Relaxed crystal structures

Ge2TeSe (R3m), relaxed in r2SCAN+D4:
{"group": "R3m", "cell": {"a": 4.048, "c": 21.582}, "sites": [["Ge", "3a", 0, 0, 0], ["Te", "3a", 0, 0, 0.7363], ["Ge", "3a", 0, 0, 0.5089], ["Se", "3a", 0, 0, 0.2338]]}

Ge3Te2Se (Cm), relaxed in r2SCAN+D4:
{"group": "Cm", "cell": {"a": 7.097, "b": 12.24, "c": 4.353, "beta": 122.66}, "sites": [["Ge", "2a", 0.455, 0, 0.398], ["Ge", "4b", 0.9835, 0.1596, 0.4066], ["Te", "4b", 0.0097, 0.3311, 0.0115], ["Se", "2a", 0.0245, 0, 0.0423]]}

Ge3Te2Se (P31m), relaxed in r2SCAN+D4:
{"group": "P31m", "cell": {"a": 6.68, "c": 4.644}, "sites": [["Ge", "3c", 0.3143, 0, 0.376], ["Te", "2b", "1/3", "2/3", 0.0494], ["Se", "1a", 0, 0, 0.0634]]}

As2TeSe2 (Cm), relaxed in r2SCAN+D4:
{"group": "Cm", "cell": {"a": 6.476, "b": 11.735, "c": 4.526, "beta": 120.85}, "sites": [["As", "4b", 0, 0.3285, 0], ["Te", "2a", 0.4598, 0, 0.3449], ["Se", "4b", 0.9347, 0.1746, 0.3078]]}

As2TeSe2 (P1), relaxed in r2SCAN+D4:
{"group": "P1", "cell": {"a": 6.48, "b": 6.728, "c": 4.452, "alpha": 75.71, "beta": 73.56, "gamma": 119.04}, "sites": [["As", "1a", 0.3285, 0.657, 0], ["As", "1a", 0.6643, 0.3425, -0.0008], ["Te", "1a", 0.1943, 0.8792, 0.3463], ["Se", "1a", 0.8874, 0.245, 0.2932], ["Se", "1a", 0.5038, 0.5124, 0.349]]}

As2TeSe2 (Cm), relaxed in r2SCAN+D4:
{"group": "Cm", "cell": {"a": 6.458, "b": 11.516, "c": 4.333, "beta": 90.99}, "sites": [["As", "4b", 0, 0.1739, 0], ["Te", "2a", 0.1575, 0, 0.6932], ["Se", "4b", 0.1827, 0.3196, 0.7022]]}

As2TeSeS (P1), relaxed in r2SCAN+D4:
{"group": "P1", "cell": {"a": 6.267, "b": 6.73, "c": 4.587, "alpha": 77.28, "beta": 71.85, "gamma": 119.06}, "sites": [["As", "1a", 0.322, 0.654, 0], ["As", "1a", 0.6656, 0.3381, -0.0049], ["Te", "1a", 0.1812, 0.8714, 0.3594], ["S", "1a", 0.8908, 0.2699, 0.2586], ["Se", "1a", 0.4822, 0.498, 0.346]]}

As2TeSeS (P1), relaxed in r2SCAN+D4:
{"group": "P1", "cell": {"a": 6.314, "b": 6.555, "c": 4.324, "alpha": 89.17, "beta": 91.07, "gamma": 119.23}, "sites": [["As", "1a", 0.32, 0.65, 0], ["As", "1a", 0.6898, 0.353, 0], ["Te", "1a", 0.3468, 0.006, 0.3049], ["S", "1a", 1.0048, 0.3756, 0.2863], ["Se", "1a", 0.6418, 0.6429, 0.294]]}

As2TeSeS (P1), relaxed in r2SCAN+D4:
{"group": "P1", "cell": {"a": 6.446, "b": 4.985, "c": 5.652, "alpha": 98.73, "beta": 118.45, "gamma": 66.86}, "sites": [["As", "1a", 0.168, 0.919, 0.875], ["As", "1a", 0.9494, 0.592, 0.2021], ["Te", "1a", 0.5631, 0.427, 0.0146], ["S", "1a", 0.9, 0.6845, 0.7949], ["Se", "1a", 0.2623, 0.0977, 0.3197]]}

As2TeSe2 (C2), relaxed in r2SCAN+D4:
{"group": "C2", "cell": {"a": 11.856, "b": 5.134, "c": 5.389, "beta": 112.64}, "sites": [["As", "4c", 0.1292, 0, 0.8293], ["Te", "2a", 0, 0.3135, 0], ["Se", "4c", 0.2347, 0.3686, 0.7298]]}

As2TeSe2 (P1), relaxed in r2SCAN+D4:
{"group": "P1", "cell": {"a": 6.541, "b": 4.93, "c": 5.714, "alpha": 97.96, "beta": 116.64, "gamma": 67.57}, "sites": [["As", "1a", 0.172, 0.922, 0.875], ["As", "1a", 0.9201, 0.5844, 0.1886], ["Te", "1a", 0.5413, 0.4194, 0.0032], ["Se", "1a", 0.8755, 0.6862, 0.764], ["Se", "1a", 0.228, 0.0937, 0.3063]]}

SbAsTeSe2 (P1), relaxed in r2SCAN+D4:
{"group": "P1", "cell": {"a": 6.725, "b": 6.885, "c": 4.325, "alpha": 74.96, "beta": 74.96, "gamma": 118.7}, "sites": [["As", "1a", 0.322, 0.65, 0.02], ["Sb", "1a", 0.6862, 0.3558, 0.968], ["Te", "1a", 0.1967, 0.8785, 0.3543], ["Se", "1a", 0.9114, 0.2418, 0.3202], ["Se", "1a", 0.5322, 0.5466, 0.3483]]}

Au2TeSe (Cm), relaxed in r2SCAN+D4:
{"group": "Cm", "cell": {"a": 8.394, "b": 3.864, "c": 6.575, "beta": 107.39}, "sites": [["Au", "2a", 0, 0, 0], ["Au", "2a", 0.0007, 0.5, 0.4809], ["Te", "2a", 0.1707, 0, 0.7301], ["Se", "2a", 0.8426, 0, 0.2596]]}

As2Te2Se (Cm), relaxed in r2SCAN+D4:
{"group": "Cm", "cell": {"a": 6.751, "b": 11.556, "c": 4.376, "beta": 88.74}, "sites": [["As", "4b", 0, 0.1576, 0], ["Se", "2a", 0.1351, 0, 0.6959], ["Te", "4b", 0.1693, 0.3249, 0.6917]]}

As2Te2Se (Cm), relaxed in r2SCAN:
{"group": "Cm", "cell": {"a": 6.858, "b": 11.661, "c": 4.519, "beta": 88.89}, "sites": [["As", "4b", 0, 0.1582, 0], ["Se", "2a", 0.1264, 0, 0.7061], ["Te", "4b", 0.175, 0.3208, 0.6998]]}
